Relaxed structures: P63/mmc Ru(0001) on I4/mmm Ba2HfS4(001)

15 cells of Ru(0001) on 4 of Ba2HfS4(001), with [25-70] along [010]; the film is strained by +3.2% and −0.7% in the plane and −0.4% along its normal. The learned potential PET-MAD placed the film on the substrate, for up to three pairs of terminations. DFT then relaxed up to 6 Å on each side of the interface, with the rest of the substrate held and the rest of the film rigid, and the same atoms of each slab alone.

The interface (Ba24Hf12Ru90S48), relaxed in r2SCAN+rVV10:
174
Lattice="9.8442 0 0 0 9.8442 0 0 0 48" pbc="T T F"
S 4.919 4.919 7.22
S 9.841 4.919 7.22
S 4.919 9.841 7.22
S 9.841 9.841 7.22
Ba 2.464 2.459 7.639
Ba 7.386 2.459 7.639
Ba 2.464 7.381 7.639
Ba 7.386 7.381 7.639
Hf 0.001 4.92 9.739
Hf 4.923 4.92 9.739
Hf 0.001 9.842 9.739
Hf 4.923 9.842 9.739
S 0.004 2.459 9.78
S 4.926 2.459 9.78
S 2.462 4.919 9.779
S 7.384 4.919 9.779
S 0.004 7.381 9.78
S 4.926 7.381 9.78
S 2.462 9.841 9.779
S 7.384 9.841 9.779
Ba 2.461 2.461 12.013
Ba 7.383 2.461 12.013
Ba 2.461 7.383 12.013
Ba 7.383 7.383 12.013
S 0 0 12.332
S 4.922 0 12.332
S 0 4.922 12.332
S 4.922 4.922 12.332
S 2.461 2.461 15.088
S 7.383 2.461 15.088
S 2.461 7.383 15.088
S 7.383 7.383 15.088
Ba 0 0 15.406
Ba 4.922 0 15.406
Ba 0 4.922 15.406
Ba 4.922 4.922 15.406
S 2.461 0 17.644
S 7.383 0 17.644
S 0 2.461 17.644
Hf 2.461 2.461 17.644
S 4.922 2.461 17.644
Hf 7.383 2.461 17.644
S 2.461 4.922 17.644
S 7.383 4.922 17.644
S 0 7.383 17.644
Hf 2.461 7.383 17.644
S 4.922 7.383 17.644
Hf 7.383 7.383 17.644
Ba 0 0 19.882
Ba 4.922 0 19.882
Ba 0 4.922 19.882
Ba 4.922 4.922 19.882
S 2.461 2.461 20.201
S 7.383 2.461 20.201
S 2.461 7.383 20.201
S 7.383 7.383 20.201
S 0 0 22.956
S 4.922 0 22.956
S 0 4.922 22.956
S 4.922 4.922 22.956
Ba 2.461 2.461 23.275
Ba 7.383 2.461 23.275
Ba 2.461 7.383 23.275
Ba 7.383 7.383 23.275
Hf 9.835 0.01 25.411
Hf 4.961 4.884 25.4
Hf 0.022 4.952 25.391
Hf 4.893 9.823 25.391
S 2.439 0.02 25.475
S 4.947 2.424 25.539
S 7.421 4.897 25.539
S 9.826 7.407 25.476
S 0.02 2.488 25.554
S 2.495 4.918 25.567
S 4.927 7.35 25.566
S 7.357 9.824 25.555
Ba 7.461 2.382 27.528
Ba 2.475 2.473 27.511
Ba 2.43 7.418 27.455
Ba 7.371 7.368 27.511
S 5.339 4.511 28.42
S 0.132 5.454 28.427
S 4.396 9.717 28.426
S 0.008 9.841 28.367
Ru 5.735 0.22 30.318
Ru 3.126 0.855 30.323
Ru 0.439 1.494 30.302
Ru 5.058 2.898 30.307
Ru 9.63 4.115 30.318
Ru 6.952 4.792 30.307
Ru 4.36 5.491 30.321
Ru 1.719 6.03 30.302
Ru 8.996 6.725 30.323
Ru 3.821 8.131 30.302
Ru 1.083 8.767 30.316
Ru 8.357 9.412 30.302
Ru 7.684 2.168 30.414
Ru 2.411 3.48 30.395
Ru 6.371 7.441 30.395
Ru 1.577 0.399 32.347
Ru 2.239 7.612 32.319
Ru 9.452 8.274 32.347
Ru 8.788 1.063 32.395
Ru 6.159 1.728 32.385
Ru 3.54 2.379 32.366
Ru 0.912 3.019 32.376
Ru 8.123 3.692 32.385
Ru 5.491 4.36 32.38
Ru 2.866 4.998 32.391
Ru 0.248 5.646 32.403
Ru 7.472 6.31 32.366
Ru 4.853 6.984 32.391
Ru 6.832 8.939 32.376
Ru 4.205 9.603 32.403
Ru 5.717 0.208 34.492
Ru 3.076 0.867 34.478
Ru 0.468 1.513 34.478
Ru 7.672 2.179 34.492
Ru 5.05 2.836 34.499
Ru 2.431 3.479 34.512
Ru 9.643 4.134 34.492
Ru 7.014 4.801 34.499
Ru 4.391 5.46 34.482
Ru 1.768 6.123 34.479
Ru 8.984 6.774 34.478
Ru 6.372 7.42 34.512
Ru 3.727 8.083 34.479
Ru 1.124 8.727 34.486
Ru 8.338 9.383 34.478
Ru 1.577 0.399 36.615
Ru 8.796 1.055 36.615
Ru 6.171 1.711 36.615
Ru 3.546 2.368 36.615
Ru 0.921 3.024 36.615
Ru 8.14 3.68 36.615
Ru 5.515 4.336 36.615
Ru 2.889 4.993 36.615
Ru 0.264 5.649 36.615
Ru 7.483 6.305 36.615
Ru 4.858 6.962 36.615
Ru 2.233 7.618 36.615
Ru 9.452 8.274 36.615
Ru 6.827 8.93 36.615
Ru 4.202 9.587 36.615
Ru 5.721 0.19 38.755
Ru 3.095 0.846 38.755
Ru 0.47 1.503 38.755
Ru 7.689 2.159 38.755
Ru 5.064 2.815 38.755
Ru 2.439 3.471 38.755
Ru 9.658 4.128 38.755
Ru 7.033 4.784 38.755
Ru 4.408 5.44 38.755
Ru 1.783 6.097 38.755
Ru 9.002 6.753 38.755
Ru 6.377 7.409 38.755
Ru 3.752 8.065 38.755
Ru 1.127 8.722 38.755
Ru 8.346 9.378 38.755
Ru 1.581 0.393 40.796
Ru 8.801 1.05 40.796
Ru 6.176 1.706 40.796
Ru 3.55 2.362 40.796
Ru 0.925 3.019 40.796
Ru 8.144 3.675 40.796
Ru 5.519 4.331 40.796
Ru 2.894 4.987 40.796
Ru 0.269 5.644 40.796
Ru 7.488 6.3 40.796
Ru 4.863 6.956 40.796
Ru 2.238 7.613 40.796
Ru 9.457 8.269 40.796
Ru 6.832 8.925 40.796
Ru 4.207 9.581 40.796

The strained slab of P63/mmc Ru(0001) alone (Ru90), relaxed in r2SCAN+rVV10:
90
Lattice="9.8442 0 0 0 9.8442 0 0 0 24" pbc="T T F"
Ru 5.72 0.2 6.789
Ru 3.095 0.856 6.789
Ru 0.47 1.512 6.789
Ru 7.689 2.169 6.789
Ru 5.064 2.825 6.789
Ru 2.439 3.481 6.789
Ru 9.658 4.138 6.789
Ru 7.033 4.794 6.789
Ru 4.408 5.45 6.789
Ru 1.782 6.106 6.789
Ru 9.002 6.763 6.789
Ru 6.376 7.419 6.789
Ru 3.751 8.075 6.789
Ru 1.126 8.732 6.789
Ru 8.345 9.388 6.789
Ru 1.583 0.4 8.81
Ru 8.802 1.056 8.81
Ru 6.176 1.712 8.81
Ru 3.551 2.369 8.81
Ru 0.926 3.025 8.81
Ru 8.145 3.681 8.81
Ru 5.52 4.338 8.81
Ru 2.895 4.994 8.81
Ru 0.27 5.65 8.81
Ru 7.489 6.306 8.81
Ru 4.864 6.963 8.81
Ru 2.239 7.619 8.81
Ru 9.458 8.275 8.81
Ru 6.833 8.931 8.81
Ru 4.208 9.588 8.81
Ru 5.72 0.2 10.927
Ru 3.095 0.856 10.927
Ru 0.47 1.512 10.927
Ru 7.689 2.169 10.927
Ru 5.064 2.825 10.927
Ru 2.439 3.481 10.927
Ru 9.658 4.138 10.927
Ru 7.033 4.794 10.927
Ru 4.408 5.45 10.927
Ru 1.783 6.106 10.927
Ru 9.002 6.763 10.927
Ru 6.377 7.419 10.927
Ru 3.751 8.075 10.927
Ru 1.126 8.732 10.927
Ru 8.345 9.388 10.927
Ru 1.587 0.395 13.052
Ru 8.806 1.052 13.052
Ru 6.181 1.708 13.052
Ru 3.556 2.364 13.052
Ru 0.931 3.02 13.052
Ru 8.15 3.677 13.052
Ru 5.525 4.333 13.052
Ru 2.9 4.989 13.052
Ru 0.275 5.646 13.052
Ru 7.494 6.302 13.052
Ru 4.869 6.958 13.052
Ru 2.244 7.614 13.052
Ru 9.463 8.271 13.052
Ru 6.837 8.927 13.052
Ru 4.212 9.583 13.052
Ru 5.731 0.187 15.191
Ru 3.106 0.843 15.191
Ru 0.48 1.499 15.191
Ru 7.7 2.155 15.191
Ru 5.074 2.812 15.191
Ru 2.449 3.468 15.191
Ru 9.668 4.124 15.191
Ru 7.043 4.781 15.191
Ru 4.418 5.437 15.191
Ru 1.793 6.093 15.191
Ru 9.012 6.749 15.191
Ru 6.387 7.406 15.191
Ru 3.762 8.062 15.191
Ru 1.137 8.718 15.191
Ru 8.356 9.375 15.191
Ru 1.592 0.39 17.232
Ru 8.811 1.046 17.232
Ru 6.186 1.703 17.232
Ru 3.561 2.359 17.232
Ru 0.935 3.015 17.232
Ru 8.155 3.671 17.232
Ru 5.529 4.328 17.232
Ru 2.904 4.984 17.232
Ru 0.279 5.64 17.232
Ru 7.498 6.297 17.232
Ru 4.873 6.953 17.232
Ru 2.248 7.609 17.232
Ru 9.467 8.265 17.232
Ru 6.842 8.922 17.232
Ru 4.217 9.578 17.232
